Relaxed surfaces of MnGa7Gd8O24 (P21/c)

Miller indices refer to the conventional cell with roughly a = 12.0 Å, b = 7.6 Å, c = 11.2 Å, beta = 117.3°. A slab's termination, or an adsorbate's site, needn't be the most stable one. Unless it was free, the lattice is the bulk crystal's, which may come from another functional.

A (10-2) slab (28 Ga, 32 Gd, 4 Mn and 96 O atoms), relaxed in r2SCAN with the first 64 atoms held:
160
Lattice="7.587 0 0 0 21.2811 0 0 0 26.025" pbc="T T F"
Gd 5.699 0.034 11.262
Gd 5.689 5.382 11.261
Gd 5.681 10.674 11.262
Gd 5.691 16.023 11.261
O 1.891 2.119 11.424
O 1.902 12.76 11.424
O 1.87 7.415 11.486
O 1.924 18.055 11.486
Ga 0.009 2.631 11.603
Ga 3.81 2.632 11.568
Ga 7.578 7.94 11.627
Ga 3.784 13.272 11.603
Ga 7.571 13.273 11.568
Ga 3.803 18.581 11.627
O 5.717 3.157 11.744
Ga 3.777 7.94 11.663
O 5.663 13.798 11.744
Ga 0.016 18.58 11.663
O 5.696 8.453 11.806
O 5.685 19.093 11.806
Gd 1.898 5.189 11.969
Gd 1.888 10.538 11.968
Gd 1.895 15.83 11.969
Gd 1.906 21.179 11.968
O 4.198 1.071 12.63
O 7.182 11.711 12.63
O 7.224 1.009 12.714
O 4.17 6.334 12.741
O 4.156 11.649 12.714
O 7.21 16.975 12.741
O 7.197 6.342 12.75
O 4.183 16.983 12.75
O 0.388 3.675 13.276
O 3.417 3.672 13.275
O 0.376 9.013 13.325
O 0.376 14.313 13.275
O 3.405 14.315 13.276
O 3.417 19.654 13.325
O 3.414 8.973 13.353
O 0.379 19.614 13.353
Gd 5.679 2.508 14.016
Gd 5.701 13.149 14.016
Gd 5.692 7.82 14.08
Gd 5.689 18.461 14.08
O 1.918 0.446 14.253
O 1.896 5.771 14.254
O 1.875 11.086 14.253
O 1.898 16.412 14.254
Ga 3.791 5.249 14.407
Ga 7.585 5.254 14.408
Mn 0 10.572 14.408
Ga 3.793 10.572 14.408
Ga 0.002 15.89 14.407
Ga 3.796 15.895 14.408
Ga 0 21.212 14.408
Mn 3.793 21.212 14.408
O 5.689 4.732 14.562
O 5.712 10.057 14.563
O 5.691 15.373 14.562
O 5.669 20.698 14.563
Gd 1.898 2.683 14.736
Gd 1.895 13.323 14.736
Gd 1.886 7.995 14.799
Gd 1.908 18.636 14.799
O 0.158 3.593 7.927
O 3.638 3.601 7.927
O 3.656 8.922 7.947
O 0.155 14.243 7.926
O 3.635 14.235 7.927
O 0.139 19.562 7.947
O 0.138 8.896 7.956
O 3.657 19.536 7.957
Gd 5.694 2.804 8.499
Gd 5.692 8.031 8.539
Gd 5.685 13.446 8.499
Gd 5.691 18.675 8.539
O 1.874 0.441 8.644
O 1.893 5.858 8.635
O 1.92 11.083 8.645
O 1.901 16.499 8.635
Mn 3.763 10.542 8.845
Mn 0.032 21.182 8.845
O 5.698 5.026 8.863
Ga 0.129 5.19 8.932
Ga 3.663 5.189 8.928
O 5.662 10.224 8.947
Ga 0.116 10.485 8.939
O 5.682 15.667 8.864
Ga 0.13 15.831 8.927
Ga 3.665 15.832 8.932
O 5.717 20.869 8.946
Ga 3.678 21.126 8.939
Gd 1.887 2.643 9.044
Gd 1.904 13.286 9.044
Gd 1.92 8.052 9.126
Gd 1.875 18.692 9.127
O 4.165 1.531 9.808
O 7.215 12.171 9.806
O 7.206 1.547 9.876
O 4.148 6.858 9.911
O 7.206 6.868 9.927
O 4.175 12.188 9.876
O 4.175 17.51 9.926
O 7.232 17.5 9.911
O 3.461 4.245 10.58
O 0.354 4.254 10.58
O 3.418 9.522 10.63
O 0.34 9.568 10.613
O 0.332 14.885 10.58
O 3.44 14.895 10.58
O 0.375 20.163 10.63
O 3.454 20.208 10.613
O 4.137 1.516 15.403
O 7.236 1.546 15.392
O 4.152 6.844 15.442
O 4.144 12.187 15.392
O 7.242 12.157 15.403
O 7.228 17.485 15.442
O 7.241 6.861 15.453
O 4.139 17.502 15.453
O 0.377 4.144 16.107
O 3.418 4.122 16.096
O 3.406 9.479 16.121
O 0.376 14.763 16.095
O 3.417 14.785 16.107
O 0.388 20.12 16.12
O 0.355 9.409 16.314
O 3.439 20.049 16.314
Gd 5.702 5.272 16.945
Gd 5.678 15.912 16.945
Gd 5.705 10.563 16.973
Gd 5.676 21.203 16.973
O 1.89 2.258 17.107
Ga 7.471 2.442 17.06
Ga 3.905 2.456 17.072
O 1.949 7.513 17.13
Ga 3.891 7.726 17.117
Ga 7.475 7.751 17.148
O 1.903 12.899 17.106
Ga 3.909 13.083 17.059
Ga 7.476 13.097 17.072
O 1.845 18.153 17.13
Ga 3.906 18.392 17.148
Ga 7.489 18.367 17.117
O 5.692 3.086 17.354
O 5.646 8.378 17.431
O 5.689 13.726 17.354
O 5.735 19.019 17.431
Gd 1.893 0.041 17.536
Gd 1.909 5.306 17.519
Gd 1.901 10.682 17.536
Gd 1.885 15.946 17.519
O 3.943 0.889 18.087
O 7.424 0.86 18.076
O 3.954 6.096 18.095
O 7.457 6.154 18.109
O 3.956 11.5 18.076
O 7.437 11.529 18.087
O 7.427 16.736 18.095
O 3.924 16.795 18.109

A (10-1) slab (28 Ga, 32 Gd, 4 Mn and 96 O atoms), relaxed in r2SCAN:
160
Lattice="7.587 0 0 0 12.078 0 0 0 35.0639" pbc="T T F"
O 1.795 5.674 7.537
Ga 0.476 4.6 7.821
O 6.454 5.332 8.148
Gd 1.86 10.505 8.187
O 1.781 0.66 8.273
Gd 5.511 7.327 8.548
O 0.362 8.529 8.479
O 3.52 8.587 8.462
O 0.295 3.051 8.723
O 3.56 2.878 8.8
Ga 3.649 1.056 8.93
Ga 0.078 1.061 8.985
O 3.945 11.312 8.978
O 5.795 1.399 9.147
Gd 2.008 7.065 9.216
O 7.418 11.181 9.209
O 4.22 5.845 9.511
Gd 5.491 3.713 9.578
O 5.66 8.927 10.091
Ga 7.562 9.409 10.133
Mn 3.826 9.473 10.162
O 1.952 9.897 10.323
Gd 1.983 3.163 10.393
O 1.771 5.371 10.833
Gd 5.693 11.897 10.842
O 3.418 1.134 10.912
O 0.463 1.247 10.876
O 0.345 7.637 11.133
O 3.414 7.679 11.307
Ga 3.823 5.802 11.384
O 4.147 3.845 11.559
O 7.123 3.868 11.557
Ga 0.047 5.746 11.575
O 5.757 6.16 11.804
O 4.192 10.377 11.832
O 7.209 10.353 11.831
Gd 1.886 11.712 11.755
Gd 5.672 8.37 12.355
O 5.701 1.52 12.457
Ga 7.571 2.138 12.547
Ga 3.808 2.068 12.582
O 1.901 2.654 12.687
Gd 1.883 7.94 12.906
O 0.446 5.898 13.429
O 3.428 5.853 13.372
Gd 5.657 4.498 13.462
O 1.914 10.134 13.474
O 0.378 0.357 13.583
O 3.409 0.361 13.599
Ga 3.807 10.511 13.841
Ga 7.561 10.514 13.805
O 7.201 8.624 14.033
O 4.161 8.548 14.091
O 5.673 10.883 14.232
O 4.184 2.953 14.314
O 7.213 2.977 14.306
Gd 1.923 4.307 14.252
Gd 5.716 1.017 14.766
O 5.731 6.26 14.956
Mn 0.021 6.792 15.092
Ga 3.808 6.794 15.062
O 1.892 7.324 15.183
Gd 1.893 0.496 15.34
O 0.384 10.628 15.806
O 3.419 10.636 15.812
O 1.937 2.692 15.945
Gd 5.711 9.257 15.931
O 0.424 4.96 16.131
O 3.45 5.047 16.068
Ga 0.025 3.088 16.334
Ga 3.823 3.091 16.308
O 7.225 1.168 16.539
O 4.208 1.169 16.557
Gd 1.915 9.087 16.644
O 5.7 3.472 16.694
O 4.188 7.711 16.748
O 7.222 7.667 16.761
Gd 5.718 5.693 17.24
O 5.704 10.977 17.434
Ga 0.016 11.499 17.534
Ga 3.809 11.517 17.53
O 1.91 12.039 17.63
Gd 1.925 5.245 17.824
O 0.395 3.228 18.316
O 3.428 3.271 18.302
Gd 5.71 1.849 18.418
O 1.905 7.466 18.369
O 0.414 9.769 18.507
O 3.431 9.77 18.525
Ga 3.818 7.851 18.729
Ga 0.029 7.847 18.755
O 4.216 5.979 18.932
O 7.243 5.891 18.996
Gd 1.919 1.682 19.132
O 5.73 8.246 19.118
O 4.177 0.31 19.257
O 7.212 0.302 19.251
Gd 5.686 10.442 19.724
O 5.684 3.614 19.88
Ga 0.014 4.144 20.002
Mn 3.813 4.146 19.972
O 1.939 4.679 20.108
Gd 1.922 9.922 20.298
O 0.389 7.986 20.749
O 1.879 0.056 20.832
Gd 5.715 6.631 20.811
O 3.418 7.962 20.757
O 3.407 2.314 21.031
O 0.366 2.391 20.972
Ga 0.013 0.427 21.222
Ga 3.767 0.424 21.258
O 4.171 10.581 21.481
O 7.202 10.578 21.465
O 5.708 0.804 21.59
O 4.239 5.04 21.635
Gd 1.861 6.441 21.603
O 7.22 5.085 21.691
Gd 5.675 2.999 22.157
O 5.693 8.285 22.376
Ga 3.777 8.802 22.516
Ga 0.013 8.872 22.482
O 1.907 9.419 22.606
Gd 1.878 2.569 22.708
O 0.397 0.562 23.232
O 3.415 0.585 23.233
O 1.962 4.779 23.261
Gd 5.68 11.306 23.309
Ga 3.839 5.193 23.489
O 0.352 7.094 23.504
O 3.328 7.07 23.506
Ga 0.027 5.136 23.68
O 7.206 3.259 23.757
O 4.136 3.301 23.931
O 5.563 5.567 24.231
O 4.256 9.693 24.187
O 7.211 9.805 24.151
Gd 1.899 11.119 24.221
O 5.742 1.043 24.742
Gd 5.775 7.775 24.671
Mn 0.03 1.466 24.901
Ga 3.766 1.529 24.931
O 1.866 2.011 24.972
Gd 1.696 7.224 25.485
O 0.424 5.094 25.552
Gd 5.797 3.872 25.847
O 2 9.539 25.916
O 3.623 11.835 25.855
Ga 3.87 9.877 26.078
Ga 7.441 9.883 26.133
O 0.149 11.704 26.087
O 4.087 7.887 26.34
O 7.352 8.06 26.263
Gd 1.715 3.61 26.513
O 4.152 2.41 26.584
O 7.31 2.351 26.601
O 5.573 10.278 26.791
Gd 5.651 0.433 26.877
O 2.659 5.606 26.914
Ga 4.268 6.337 27.242
O 5.586 5.263 27.527

A (100) slab (14 Ga, 16 Gd, 2 Mn and 48 O atoms), relaxed in r2SCAN with the first 32 atoms held:
80
Lattice="7.587 0 0 0 11.1708 0 0 0 25.5654" pbc="T T F"
O 5.696 3.141 10.958
O 5.685 8.726 10.958
Gd 1.908 0.554 11.379
Gd 1.886 6.139 11.379
Ga 3.777 3.004 11.473
Ga 7.578 2.968 11.473
Ga 0.016 8.589 11.473
Ga 3.803 8.554 11.473
Gd 5.692 5.422 11.563
Gd 5.689 11.007 11.563
O 1.87 2.834 12
O 1.924 8.419 12
O 4.169 1.309 12.534
O 7.199 1.308 12.536
O 4.182 6.893 12.536
O 7.211 6.895 12.534
O 4.17 4.102 13.065
O 7.197 4.111 13.057
O 4.183 9.696 13.057
O 7.21 9.688 13.065
O 1.898 0.036 13.61
O 1.896 5.621 13.61
Gd 5.689 2.634 14.035
Gd 5.691 8.219 14.035
Ga 0.002 0.196 14.13
Ga 3.796 0.197 14.125
Ga 3.791 5.781 14.13
Ga 7.585 5.782 14.125
Gd 1.898 3.344 14.219
Gd 1.895 8.93 14.219
O 5.691 0.357 14.645
O 5.689 5.942 14.645
O 3.959 4.011 7.973
O 7.391 4.084 7.975
O 7.42 9.596 7.973
O 3.987 9.67 7.973
O 1.905 0.103 8.447
O 1.887 5.688 8.448
Gd 5.683 2.867 8.743
Gd 5.695 8.454 8.743
Mn 3.766 0.161 8.809
Gd 1.861 3.394 8.836
Mn 0.025 5.746 8.812
Gd 1.932 8.979 8.836
Ga 0.012 0.065 8.902
Ga 3.78 5.65 8.902
O 5.692 0.495 9.093
O 5.686 6.084 9.092
O 0.34 1.838 9.8
O 3.429 1.855 9.835
O 0.364 7.44 9.836
O 3.452 7.424 9.8
O 0.367 4.64 10.539
O 3.468 4.691 10.546
O 3.426 10.225 10.537
O 0.326 10.276 10.546
O 0.319 1.89 15.056
O 3.475 1.888 15.059
O 0.318 7.473 15.059
O 3.474 7.475 15.056
O 0.352 4.618 15.763
O 3.44 4.62 15.762
O 0.353 10.206 15.763
O 3.441 10.204 15.763
O 5.689 3.269 16.542
O 5.691 8.854 16.542
Ga 0.028 2.821 16.708
Ga 3.768 2.819 16.71
Ga 0.026 8.405 16.71
Ga 3.766 8.406 16.708
Gd 1.898 0.509 16.839
Gd 1.895 6.094 16.839
Gd 5.691 0.027 16.861
Gd 5.69 5.613 16.861
O 1.898 2.871 17.177
O 1.895 8.457 17.177
O 3.966 1.171 17.643
O 7.416 1.173 17.64
O 3.965 6.758 17.64
O 7.414 6.757 17.643

A (011) slab (28 Ga, 32 Gd, 4 Mn and 96 O atoms), relaxed in r2SCAN with the first 63 atoms held:
160
Lattice="11.9565 0 0 5.0962 12.5051 0 0 0 28.3751" pbc="T T F"
O 11.574 6.041 11.975
Gd 8.606 12.292 12.004
O 2.779 2.19 12.082
O 9.247 2.022 12.226
Ga 4.702 2.627 12.219
Ga 7.25 8.882 12.222
O 12.134 3.176 12.311
O 6.627 3.073 12.37
Gd 5.898 5.47 12.439
O 14.887 11.693 12.433
O 5.327 8.899 12.68
O 11.795 8.715 12.803
Gd 5.134 11.214 12.823
O 10.348 11.109 12.872
Ga 1.061 1.614 13.015
O 8.867 4.709 13.012
Ga 3.609 7.847 12.989
O 7.431 7.078 13.122
Gd 2.095 4.515 13.152
O 13.862 6.822 13.315
O 7.502 0.275 13.54
O 4.317 4.079 13.498
Gd 13.335 10.299 13.513
O 1.977 0.021 13.736
Ga 9.408 0.652 13.729
O 4.883 1.283 13.721
Ga 11.956 6.905 13.729
O 11.314 1.029 13.918
Gd 10.578 3.511 13.944
O 7.64 9.73 13.959
O 10.051 6.987 14.142
O 4.525 6.731 14.335
Gd 9.861 9.294 14.305
O 15.046 9.1 14.446
Ga 10.895 12.195 14.442
Ga 8.347 5.962 14.468
Gd 6.822 2.595 14.634
O 1.608 2.7 14.585
O 12.118 5.094 14.654
O 6.63 4.911 14.777
O 9.026 2.116 15.024
Gd 6.058 8.339 15.018
O 11.779 10.633 15.146
O 5.329 10.737 15.088
Ga 4.706 4.927 15.235
Ga 7.255 11.182 15.239
O 14.666 11.787 15.231
O 9.178 11.619 15.375
Gd 3.35 1.517 15.453
O 12.339 7.768 15.482
O 2.781 4.955 15.705
O 9.231 4.871 15.789
Gd 14.543 7.265 15.841
O 7.8 7.19 15.93
O 6.319 0.764 16.036
Ga 13.034 3.936 16.006
Ga 15.582 10.178 15.991
O 4.894 3.123 16.125
Gd 11.504 0.578 16.185
O 11.292 2.908 16.306
O 1.769 0.129 16.515
Gd 10.787 6.359 16.543
O 10.073 8.796 16.584
O 10.385 9.121 7.764
O 9.574 2.286 7.931
O 7.607 4.999 8.054
Gd 9.695 4.438 8.31
O 4.32 2.139 8.448
O 6.66 0.284 8.555
Ga 8.256 1.3 8.63
Ga 10.695 7.553 8.62
O 6.626 10.37 8.623
O 11.431 5.917 8.693
Gd 11.994 10.46 8.735
Gd 5.898 3.689 8.917
O 5.289 5.898 9.056
O 14.115 9.977 9.139
Ga 4.728 0.488 9.235
Ga 7.142 6.361 9.322
O 8.973 7.09 9.283
Gd 8.417 9.462 9.312
O 14.822 7.182 9.366
O 12.286 3.139 9.49
O 2.757 0.302 9.743
O 9.134 0.303 9.92
Gd 2.483 2.563 9.868
O 7.593 2.586 9.916
O 9.986 11.106 9.904
Gd 4.537 8.609 10.006
Ga 6.282 11.574 9.958
Ga 3.676 5.693 10.092
O 11.454 8.571 10.084
O 6.765 7.992 10.341
O 4.551 10.821 10.434
Gd 10.799 1.751 10.541
O 10.013 4.128 10.523
O 4.402 3.945 10.649
Mn 11.958 4.596 10.624
Mn 14.535 10.897 10.633
O 13.851 4.975 10.787
O 7.473 5.241 10.829
Gd 13.245 7.478 10.881
O 5.114 1.163 10.987
O 12.501 10.895 11.131
O 0.592 0.558 11.31
Gd 7.304 0.691 11.364
O 7.158 10.637 11.398
Ga 8.303 3.606 11.482
Ga 10.88 9.841 11.476
Gd 9.375 6.541 11.624
O 4.221 6.655 11.612
O 9.181 8.844 11.714
O 14.683 8.975 11.704
O 4.433 8.531 16.637
Mn 11.926 9.268 16.696
O 7.416 9.879 16.744
Mn 9.444 3.055 16.766
O 13.817 9.608 16.937
Gd 13.156 12.125 16.859
O 5.059 5.772 17.106
O 7.637 3.077 17.234
O 12.466 5.181 17.41
Gd 7.251 5.39 17.43
O 9.586 1.17 17.515
O 1.953 2.742 17.487
Ga 8.299 8.263 17.548
Ga 5.672 1.861 17.63
O 16.188 11.211 17.561
O 4.008 0.971 17.711
Gd 9.255 11.151 17.692
O 11.566 10.681 17.981
Gd 3.662 4.194 18.134
Ga 2.067 0.85 18.218
O 9.271 6.726 18.177
O 2.933 6.78 18.233
Ga 4.764 7.458 18.171
O 6.6 7.744 18.341
Gd 6.014 10.16 18.549
O 9.955 4.09 18.592
O 12.137 1.028 18.688
O 12.393 7.713 18.808
O 6.811 0.729 18.937
O 5.468 3.235 18.855
Ga 13.268 6.1 18.865
Gd 11.952 3.25 18.952
O 8.895 9.355 19.015
Ga 10.32 0.436 19.092
O 7.476 11.769 19.087
Gd 14.204 9.265 19.154
O 14.108 11.551 19.266
Gd 8.026 2.714 19.498
O 4.336 8.825 19.453
Ga 12.242 11.552 19.618
O 13.688 4.559 19.709
O 7.667 4.882 19.692
Ga 9.343 5.574 19.678
Gd 10.627 8.455 20.002
O 9.935 1.811 20.222
O 12.159 10.054 20.604
O 10.385 6.471 20.794

A (11-1) slab (28 Ga, 32 Gd, 4 Mn and 96 O atoms), relaxed in r2SCAN with the first 63 atoms held:
160
Lattice="12.078 0 0 -5.2869 12.4257 0 0 0 28.2557" pbc="T T F"
O 8.759 7.088 11.925
Gd 4.931 0.815 11.962
O 5.63 3.228 12.023
O -0.881 3.072 12.144
Ga 3.708 3.637 12.204
O 8.237 4.287 12.157
Ga 1.064 9.83 12.178
O 10.63 0.283 12.408
O 1.832 4.049 12.377
Gd 2.466 6.452 12.394
O 2.987 9.901 12.62
O -3.525 9.744 12.74
O -2.116 12.07 12.84
Gd 3.146 12.216 12.753
Ga 7.363 2.687 12.919
Ga 4.719 8.897 12.916
O -0.528 5.698 12.962
Gd 6.288 5.576 13.082
O 0.93 8.043 13.098
O 6.451 7.895 13.199
Gd 6.969 11.328 13.425
O 0.905 1.309 13.52
O 4.092 5.118 13.471
O 6.486 1.075 13.668
Ga 11.031 1.722 13.672
O 3.573 2.293 13.699
Ga 8.387 7.924 13.657
O 9.094 2.158 13.816
Gd 9.79 4.552 13.872
O 0.676 10.713 13.92
O -1.738 7.965 14.095
Gd -1.545 10.273 14.241
O 3.842 7.762 14.283
Ga 2.643 0.736 14.42
Ga 0 6.949 14.42
O 5.249 10.137 14.356
O 6.829 3.761 14.484
Gd 1.545 3.625 14.599
O 8.236 6.135 14.557
O 1.738 5.932 14.746
O -0.676 3.184 14.921
Gd 2.288 9.346 14.969
O 2.984 11.74 15.024
O -3.573 11.604 15.142
O 10.879 0.397 15.172
Ga 3.691 5.974 15.183
Ga 1.048 12.176 15.169
O 4.382 0.163 15.321
Gd 5.109 2.569 15.416
O 7.986 8.779 15.37
O 5.627 6.003 15.641
O -0.93 5.855 15.743
Gd 5.79 8.321 15.759
Ga 7.359 5.001 15.925
O 0.528 8.2 15.878
Ga 4.715 11.211 15.921
O 2.116 1.828 16.001
Gd 8.932 1.681 16.088
O 3.525 4.153 16.1
O 9.091 3.997 16.22
O 6.735 1.189 16.432
Gd -2.466 7.445 16.447
O -1.832 9.849 16.464
O -2.166 10.002 7.68
O 0.668 5.925 8.048
O -1.36 3.278 8.105
Gd -1.453 5.461 8.298
O 4.09 3.18 8.376
O 1.64 1.366 8.451
Ga 0.05 2.288 8.633
O 1.654 11.311 8.597
Gd -3.745 11.457 8.642
Ga -2.471 8.524 8.655
Gd 2.453 4.657 8.898
O 8.777 6.926 8.892
O 2.999 6.892 9.03
O 6.302 10.903 9.108
Ga 3.765 1.536 9.153
O -0.735 7.996 9.222
Gd -0.158 10.422 9.247
Ga 1.138 7.305 9.282
O 5.417 8.212 9.31
O 8.052 4.152 9.371
O -1.672 12.147 9.608
O 5.746 1.379 9.706
Gd 5.941 3.632 9.806
Ga 7.271 0.136 9.906
O 0.75 3.579 9.906
Gd 3.709 9.569 9.936
O 11.279 1.276 9.952
Ga 4.667 6.706 10.056
O -3.158 9.625 10.064
O 1.482 8.939 10.298
O 3.747 11.804 10.347
Gd 9.59 2.856 10.436
O -1.773 5.229 10.455
Ga 8.358 5.677 10.517
Ga 5.659 11.905 10.525
O 3.943 4.973 10.616
O 6.441 6.038 10.726
O 0.845 6.202 10.815
Gd 7.047 8.576 10.793
O 3.319 2.17 10.923
O -4.182 11.911 11.105
O 7.89 1.609 11.264
Gd 1.126 1.751 11.34
O 1.125 11.603 11.345
Mn 0.029 4.614 11.448
Mn -2.6 10.87 11.416
O 4.087 7.708 11.548
Gd -1.116 7.511 11.594
O 5.587 10.079 11.616
O -0.89 9.835 11.661
O 3.907 9.596 16.595
Ga -3.686 10.34 16.559
Ga -1.079 4.124 16.655
O 0.904 10.847 16.688
Gd 0.347 0.721 16.825
O 6.476 10.644 16.848
O 3.373 6.801 17.025
O 0.78 4.121 17.172
O 6.494 3.832 17.342
O 7.961 6.237 17.317
O 10.867 2.285 17.442
Gd 1.182 6.412 17.437
Mn 0.02 9.255 17.446
Mn 2.702 2.996 17.567
Gd -0.982 12.132 17.623
O 4.082 12.303 17.567
O 4.501 2.022 17.69
O -3.291 11.707 17.933
Gd 4.831 5.249 18.024
O -0.917 7.724 18.091
Ga 3.664 8.475 18.135
Ga 6.381 1.85 18.155
O 5.513 7.854 18.16
O 1.839 8.667 18.331
O -1.608 5.033 18.43
O 8.044 8.785 18.522
Gd 2.303 11.086 18.501
O 8.222 2.114 18.575
Ga 7.163 7.165 18.737
O 3.039 4.271 18.78
Gd 8.425 4.296 18.82
Ga 10.043 1.373 18.919
O -0.569 10.278 18.912
O 6.115 0.24 19.015
O 1.584 1.809 18.965
O 11.519 0.099 19.129
Gd 6.159 10.268 19.075
Gd 0.196 3.627 19.395
O 4.073 9.869 19.404
Ga -1.051 6.519 19.545
Ga 1.295 0.1 19.562
O 6.706 5.639 19.593
O 0.613 5.82 19.652
Gd -2.358 9.426 19.86
O 10.404 2.719 20.115
O -2.26 7.367 20.536
O -3.914 10.984 20.509
